Relaxed crystal structures

Nd6CO7 (P312), relaxed in r2SCAN:
{"group": "P312", "cell": {"a": 6.747, "c": 6.231}, "sites": [["Nd", "6l", 0.319, 0.9857, 0.2552], ["O", "6l", 0.3388, 0.0056, 0.6436], ["C", "1a", 0, 0, 0], ["O", "1c", "1/3", "2/3", 0]]}

Nd4C3O4 (P2/m), relaxed in r2SCAN:
{"group": "P2/m", "cell": {"a": 6.427, "b": 4.027, "c": 7.54, "beta": 111.49}, "sites": [["Nd", "2m", 0.0732, 0, 0.2807], ["Nd", "2n", 0.5789, 0.5, 0.2774], ["O", "2m", 0.2347, 0, 0.6345], ["O", "2n", 0.7228, 0.5, 0.6139], ["C", "1b", 0, 0.5, 0], ["C", "2n", 0.1863, 0.5, -0.0379]]}

Nd4C3O4 (P-1), relaxed in r2SCAN:
{"group": "P-1", "cell": {"a": 6.358, "b": 4.093, "c": 7.548, "alpha": 83.45, "beta": 111.74, "gamma": 92.11}, "sites": [["Nd", "2i", 0.0753, 0.0332, 0.2846], ["Nd", "2i", 0.5736, 0.5293, 0.274], ["O", "2i", 0.2438, 0.9753, 0.6407], ["O", "2i", 0.7251, 0.4612, 0.6134], ["C", "1c", 0, 0.5, 0], ["C", "2i", 0.1812, 0.3961, 0.9739]]}

Nd7CO10 (P-1), relaxed in r2SCAN:
{"group": "P-1", "cell": {"a": 10.178, "b": 10.5, "c": 12.366, "alpha": 92.26, "beta": 88.34, "gamma": 121.56}, "sites": [["Nd", "2i", 0.34, 0.1687, 0.1348], ["Nd", "2i", 0.6116, 0.01, 0.1343], ["Nd", "2i", 0.9025, 0.8597, 0.1463], ["Nd", "2i", 0.1951, 0.7195, 0.1361], ["Nd", "2i", 0.4837, 0.5918, 0.1249], ["Nd", "2i", 0.7664, 0.4424, 0.1255], ["Nd", "2i", 0.0552, 0.3041, 0.1338], ["Nd", "2i", 0.3383, 0.1617, 0.6194], ["Nd", "2i", 0.6246, 0.0194, 0.6215], ["Nd", "2i", 0.9085, 0.875, 0.6192], ["Nd", "2i", 0.1957, 0.7374, 0.6231], ["Nd", "2i", 0.4751, 0.5878, 0.6231], ["Nd", "2i", 0.7582, 0.4512, 0.6197], ["Nd", "2i", 0.0475, 0.3151, 0.6181], ["O", "2i", 0.3335, 0.1683, 0.3287], ["O", "2i", 0.6138, 0.0195, 0.3257], ["O", "2i", 0.9054, 0.874, 0.3385], ["O", "2i", 0.1962, 0.7339, 0.329], ["O", "2i", 0.4828, 0.5964, 0.3247], ["O", "2i", 0.7612, 0.4466, 0.3247], ["O", "2i", 0.0469, 0.3078, 0.3275], ["O", "2i", 0.3336, 0.1669, 0.8117], ["O", "2i", 0.6243, 0.0241, 0.8173], ["O", "2i", 0.9081, 0.8854, 0.8106], ["O", "2i", 0.1935, 0.7441, 0.8176], ["O", "2i", 0.4726, 0.5927, 0.8188], ["O", "2i", 0.7569, 0.4609, 0.814], ["O", "2i", 0.0459, 0.3218, 0.8104], ["O", "2i", 0.4347, 0.7774, 0.0067], ["O", "2i", 0.7141, 0.6342, 0.0027], ["O", "1c", 0, 0.5, 0], ["O", "2i", 0.1493, 0.9245, 0.5033], ["O", "2i", 0.4324, 0.7856, 0.5013], ["O", "2i", 0.7135, 0.631, 0.5042], ["O", "1g", 0, 0.5, 0.5], ["C", "2i", 0.1477, 0.8802, 0.0147], ["C", "2i", 0.1389, 0.9872, 0.9859]]}

Nd6C5O6 (P-1), relaxed in r2SCAN:
{"group": "P-1", "cell": {"a": 6.557, "b": 6.889, "c": 7.128, "alpha": 98.65, "beta": 85.58, "gamma": 118.69}, "sites": [["Nd", "2i", 0.8204, 0.8013, 0.2902], ["Nd", "2i", 0.1625, 0.4496, 0.2884], ["Nd", "2i", 0.5134, 0.1374, 0.2701], ["O", "2i", 0.8258, 0.8508, 0.6192], ["O", "2i", 0.1631, 0.5123, 0.6331], ["O", "2i", 0.5263, 0.1902, 0.6288], ["C", "1a", 0, 0, 0], ["C", "2i", 0.1371, 0.9057, 0.9628], ["C", "2i", 0.5151, 0.4417, 0.0514]]}

Nd24C2O35 (P-1), relaxed in r2SCAN:
{"group": "P-1", "cell": {"a": 3.876, "b": 11.716, "c": 24.489, "alpha": 91.24, "beta": 88.68, "gamma": 121.31}, "sites": [["Nd", "2i", 0.3714, 0.2198, 0.0693], ["Nd", "2i", 0.3293, 0.5481, 0.0636], ["Nd", "2i", 0.3533, 0.871, 0.0741], ["Nd", "2i", 0.3461, 0.2179, 0.3153], ["Nd", "2i", 0.3417, 0.549, 0.3158], ["Nd", "2i", 0.3455, 0.8868, 0.3152], ["Nd", "2i", 0.3407, 0.2226, 0.5614], ["Nd", "2i", 0.3391, 0.5564, 0.5605], ["Nd", "2i", 0.3377, 0.8891, 0.5606], ["Nd", "2i", 0.3327, 0.2324, 0.8044], ["Nd", "2i", 0.3471, 0.5584, 0.8081], ["Nd", "2i", 0.3271, 0.8919, 0.8064], ["O", "2i", 0.351, 0.2183, 0.1667], ["O", "2i", 0.3215, 0.5467, 0.1657], ["O", "2i", 0.351, 0.8819, 0.1707], ["O", "2i", 0.3386, 0.2205, 0.4134], ["O", "2i", 0.3381, 0.5539, 0.4134], ["O", "2i", 0.3353, 0.8869, 0.4127], ["O", "2i", 0.3351, 0.2257, 0.6599], ["O", "2i", 0.3315, 0.5586, 0.6579], ["O", "2i", 0.3295, 0.8916, 0.6579], ["O", "2i", 0.3152, 0.2354, 0.9015], ["O", "2i", 0.3444, 0.5604, 0.9072], ["O", "2i", 0.3197, 0.8949, 0.9046], ["O", "2i", -0.0321, 0.3431, 0.9969], ["O", "2i", 0.0174, -0.0007, 0.2554], ["O", "2i", 0.0097, 0.3272, 0.2551], ["O", "2i", -0.0119, 0.658, 0.2533], ["O", "1b", 0, 0, 0.5], ["O", "2i", -0.001, 0.333, 0.5001], ["C", "2i", 0.05, 0.9613, 0.0086]]}

Nd28C2O41 (P-1), relaxed in r2SCAN:
{"group": "P-1", "cell": {"a": 3.872, "b": 27.295, "c": 12.207, "alpha": 90.93, "beta": 88.97, "gamma": 121.12}, "sites": [["Nd", "2i", 0.3606, 0.0972, 0.1362], ["Nd", "2i", 0.3262, 0.2392, 0.1241], ["Nd", "2i", 0.3339, 0.3813, 0.1241], ["Nd", "2i", 0.3377, 0.5229, 0.124], ["Nd", "2i", 0.3399, 0.6645, 0.1241], ["Nd", "2i", 0.3403, 0.806, 0.1245], ["Nd", "2i", 0.3543, 0.9454, 0.1454], ["Nd", "2i", 0.3391, 0.1003, 0.6135], ["Nd", "2i", 0.3427, 0.2406, 0.6244], ["Nd", "2i", 0.3377, 0.3816, 0.6244], ["Nd", "2i", 0.338, 0.5228, 0.6248], ["Nd", "2i", 0.3406, 0.6642, 0.6251], ["Nd", "2i", 0.3427, 0.8055, 0.623], ["Nd", "2i", 0.3414, 0.9532, 0.6185], ["O", "2i", 0.3459, 0.0974, 0.3327], ["O", "2i", 0.3282, 0.2405, 0.3218], ["O", "2i", 0.3318, 0.3822, 0.3208], ["O", "2i", 0.3339, 0.5235, 0.3214], ["O", "2i", 0.3323, 0.6641, 0.3214], ["O", "2i", 0.3263, 0.805, 0.3246], ["O", "2i", 0.3453, 0.9497, 0.3378], ["O", "2i", 0.3154, 0.1007, 0.8069], ["O", "2i", 0.331, 0.2405, 0.822], ["O", "2i", 0.3312, 0.3816, 0.8233], ["O", "2i", 0.3341, 0.5233, 0.8227], ["O", "2i", 0.3396, 0.6654, 0.8232], ["O", "2i", 0.3508, 0.8081, 0.8192], ["O", "2i", 0.3354, 0.9539, 0.8112], ["O", "2i", 0.9613, 0.1468, 0.9977], ["O", "2i", -0.0098, 0.2861, 0.0014], ["O", "2i", -0.0012, 0.4291, 0.0003], ["O", "1b", 0, 0, 0.5], ["O", "2i", 0.0195, 0.1484, 0.502], ["O", "2i", 0.001, 0.2892, 0.4984], ["O", "2i", -0.0009, 0.4296, 0.4996], ["C", "2i", 0.0461, 0.9823, 0.0135]]}

Nd16C2O23 (P1), relaxed in r2SCAN:
{"group": "P1", "cell": {"a": 9.698, "b": 9.695, "c": 9.585, "alpha": 109.48, "beta": 109.02, "gamma": 108.92}, "sites": [["Nd", "1a", 0.5, 0.5, 0.5], ["Nd", "1a", 0.5101, 0.0176, -0.0083], ["Nd", "1a", 0.0163, 0.5311, 0.0099], ["Nd", "1a", 0.0127, 0.0297, 0.5081], ["Nd", "1a", 0.2666, 0.2461, 0.9799], ["Nd", "1a", 0.2312, 0.9917, 0.2562], ["Nd", "1a", 0.9812, 0.2788, 0.2357], ["Nd", "1a", 0.7613, 0.8073, 0.0334], ["Nd", "1a", 0.8201, 0.0846, 0.7815], ["Nd", "1a", 0.0334, 0.7759, 0.787], ["Nd", "1a", 0.7655, 0.3075, 0.5405], ["Nd", "1a", 0.299, 0.5624, 0.7602], ["Nd", "1a", 0.5473, 0.7809, 0.2896], ["Nd", "1a", 0.2329, 0.7373, 0.4709], ["Nd", "1a", 0.724, 0.4914, 0.2547], ["Nd", "1a", 0.4804, 0.2692, 0.7279], ["O", "1a", 0.774, 0.5619, 0.5358], ["O", "1a", 0.5542, 0.5402, 0.7804], ["O", "1a", 0.4839, 0.2467, 0.4665], ["O", "1a", 0.2393, 0.4795, 0.4796], ["O", "1a", 0.4726, 0.5029, 0.2427], ["O", "1a", 0.7696, 1.0374, 0.9913], ["O", "1a", 1.0092, 0.9956, 0.745], ["O", "1a", 0.9757, 0.7583, 1.0023], ["O", "1a", 0.2853, 0.0364, 0.0476], ["O", "1a", 0.0264, 0.0653, 0.28], ["O", "1a", 0.0644, 0.3091, 0.0314], ["O", "1a", 0.7823, 0.7587, 0.2665], ["O", "1a", 0.7512, 0.2961, 0.7884], ["O", "1a", 0.2461, 0.7897, 0.7318], ["O", "1a", 0.242, 0.2961, 0.7489], ["O", "1a", 0.2818, 0.7642, 0.2434], ["O", "1a", 0.7451, 0.2523, 0.2736], ["O", "1a", 0.9733, 0.5341, 0.2459], ["O", "1a", 0.5215, 0.2637, 0.9798], ["O", "1a", 0.2472, 0.9943, 0.519], ["O", "1a", 0.0407, 0.5127, 0.7657], ["O", "1a", 0.5041, 0.7908, 0.0391], ["O", "1a", 0.7718, 0.055, 0.501], ["C", "1a", 0.5494, 0.8084, 0.5824], ["C", "1a", 0.5306, 0.8054, 0.7052]]}

Nd28C2O41 (P-1), relaxed in r2SCAN:
{"group": "P-1", "cell": {"a": 10.202, "b": 10.372, "c": 12.222, "alpha": 91.36, "beta": 89.1, "gamma": 121.23}, "sites": [["Nd", "2i", 0.1973, 0.2401, 0.1332], ["Nd", "2i", 0.4717, 0.0913, 0.1242], ["Nd", "2i", 0.7572, 0.9448, 0.1343], ["Nd", "2i", 0.0516, 0.7902, 0.1384], ["Nd", "2i", 0.3366, 0.6647, 0.1235], ["Nd", "2i", 0.626, 0.5222, 0.1254], ["Nd", "2i", 0.9029, 0.3704, 0.1248], ["Nd", "2i", 0.1912, 0.2362, 0.6208], ["Nd", "2i", 0.4797, 0.0895, 0.6231], ["Nd", "2i", 0.7636, 0.9489, 0.6217], ["Nd", "2i", 0.0492, 0.8063, 0.6209], ["Nd", "2i", 0.3362, 0.6652, 0.6246], ["Nd", "2i", 0.6152, 0.5161, 0.6233], ["Nd", "2i", 0.9019, 0.3859, 0.6203], ["O", "2i", 0.193, 0.2405, 0.3271], ["O", "2i", 0.4729, 0.0944, 0.322], ["O", "2i", 0.7596, 0.9493, 0.3287], ["O", "2i", 0.0494, 0.8026, 0.3331], ["O", "2i", 0.3387, 0.6684, 0.3217], ["O", "2i", 0.6219, 0.5236, 0.3221], ["O", "2i", 0.9012, 0.3763, 0.3256], ["O", "2i", 0.1872, 0.2368, 0.816], ["O", "2i", 0.4767, 0.0911, 0.8209], ["O", "2i", 0.7669, 0.9551, 0.8166], ["O", "2i", 0.0482, 0.8112, 0.8144], ["O", "2i", 0.3351, 0.6681, 0.8218], ["O", "2i", 0.6136, 0.5197, 0.8228], ["O", "2i", 0.903, 0.3948, 0.8154], ["O", "2i", 0.2872, 0.8479, 0.0056], ["O", "2i", 0.5763, 0.7207, -0.0006], ["O", "2i", 0.8576, 0.5649, 0.005], ["O", "1b", 0, 0, 0.5], ["O", "2i", 0.2932, 0.8577, 0.5013], ["O", "2i", 0.5709, 0.7097, 0.501], ["O", "2i", 0.8534, 0.5637, 0.5039], ["C", "2i", 0.0124, 0.949, 0.0093]]}

Nd2O3 (Ia-3), relaxed in r2SCAN0:
{"group": "Ia-3", "cell": {"a": 11.103}, "sites": [["Nd", "8b", 0.25, 0.25, 0.25], ["Nd", "24d", 0.9691, 0, 0.25], ["O", "48e", 0.3905, 0.1496, 0.3788]]}

Nd2O3 (P-3m1), relaxed in r2SCAN0:
{"group": "P-3m1", "cell": {"a": 3.837, "c": 6.004}, "sites": [["Nd", "2d", "1/3", "2/3", 0.2478], ["O", "2d", "1/3", "2/3", 0.6457], ["O", "1a", 0, 0, 0]]}

Nd28C2O41 (P-3), relaxed in r2SCAN:
{"group": "P-3", "cell": {"a": 10.225, "c": 12.212}, "sites": [["Nd", "6g", 0.1966, 0.2466, 0.1362], ["Nd", "6g", 0.4728, 0.0965, 0.1248], ["Nd", "2d", "1/3", "2/3", 0.1246], ["Nd", "6g", 0.1911, 0.2396, 0.6209], ["Nd", "6g", 0.4817, 0.0958, 0.6218], ["Nd", "2d", "1/3", "2/3", 0.6248], ["O", "6g", 0.193, 0.242, 0.3286], ["O", "6g", 0.4768, 0.0972, 0.3244], ["O", "2d", "1/3", "2/3", 0.3227], ["O", "6g", 0.1924, 0.2412, 0.8145], ["O", "6g", 0.4834, 0.0951, 0.8192], ["O", "2d", "1/3", "2/3", 0.8232], ["O", "6g", 0.2826, 0.8562, 0.0009], ["O", "6g", 0.289, 0.8576, 0.499], ["O", "1b", 0, 0, 0.5], ["C", "2c", 0, 0, 0.0504]]}

Nd28C2O41 (P3), relaxed in r2SCAN:
{"group": "P3", "cell": {"a": 10.257, "c": 12.156}, "sites": [["Nd", "3d", 0.1906, 0.2381, 0.1242], ["Nd", "3d", 0.476, 0.0942, 0.123], ["Nd", "1b", "1/3", "2/3", 0.1116], ["Nd", "3d", 0.1808, 0.2373, 0.6297], ["Nd", "3d", 0.4706, 0.0959, 0.628], ["Nd", "1b", "1/3", "2/3", 0.628], ["Nd", "3d", 0.8136, 0.7611, 0.8805], ["Nd", "3d", 0.5236, 0.9058, 0.8758], ["Nd", "1c", "2/3", "1/3", 0.8762], ["Nd", "3d", 0.806, 0.7635, 0.3768], ["Nd", "3d", 0.5478, 0.9355, 0.3779], ["Nd", "1c", "2/3", "1/3", 0.3749], ["O", "3d", 0.1894, 0.2327, 0.3211], ["O", "3d", 0.4765, 0.0998, 0.3196], ["O", "3d", 0.1877, 0.2418, 0.8278], ["O", "3d", 0.4756, 0.0951, 0.8255], ["O", "1b", "1/3", "2/3", 0.8283], ["O", "3d", 0.8173, 0.7615, 0.6873], ["O", "3d", 0.5229, 0.9045, 0.6756], ["O", "1c", "2/3", "1/3", 0.6788], ["O", "3d", 0.8084, 0.762, 0.1747], ["O", "3d", 0.5264, 0.9075, 0.1803], ["O", "1c", "2/3", "1/3", 0.1747], ["O", "3d", 0.2895, 0.8561, 0.0031], ["O", "3d", 0.7129, 0.1407, -0.0009], ["O", "1a", 0, 0, 0], ["O", "3d", 0.1097, 0.3888, 0.5101], ["O", "3d", 0.7132, 0.145, 0.4955], ["O", "1a", 0, 0, 0.5058], ["C", "1b", "1/3", "2/3", 0.3148], ["C", "1b", "1/3", "2/3", 0.4168]]}
